Relaxed point defects in Nd3Cu3Sb4 (I-43d)

Each is one defect in a periodic cell, named by the atoms that it adds and removes. Nearby atoms may have rearranged, and its site needn't be the most stable one. Unless it was free, the lattice is the bulk crystal's, which may come from another functional.

One interstitial H atom (Cu6HNd6Sb8), relaxed in r2SCAN with the lattice free:
21
Lattice="-4.8876 -4.8701 -4.8467 4.9183 -4.826 -4.922 4.8433 -4.8692 4.8902" pbc="T T T"
Nd 0.053 -7.282 -6.126
Cu 2.475 -8.508 -4.87
Cu -2.468 -6.155 -4.798
Sb 4.158 -10.481 -4.114
Sb -4.094 -4.144 -4.076
Nd 4.923 -7.29 -3.641
Sb -1.527 -8.068 -3.259
Sb 1.687 -6.555 -3.201
Cu 6.155 -9.743 -2.488
Nd 1.252 -9.757 -2.409
Nd -1.203 -4.891 -2.378
Cu 3.692 -4.873 -2.445
H 6.09 -8.252 -1.924
Sb 1.708 -3.217 -1.682
Sb -1.66 -1.678 -1.658
Cu -0.008 -7.342 -1.173
Sb 5.671 -5.631 -0.766
Sb 3.988 -9.039 -0.643
Nd 7.325 -8.51 -0.019
Nd 2.456 -6.112 -0.009
Cu 4.871 -7.314 1.238
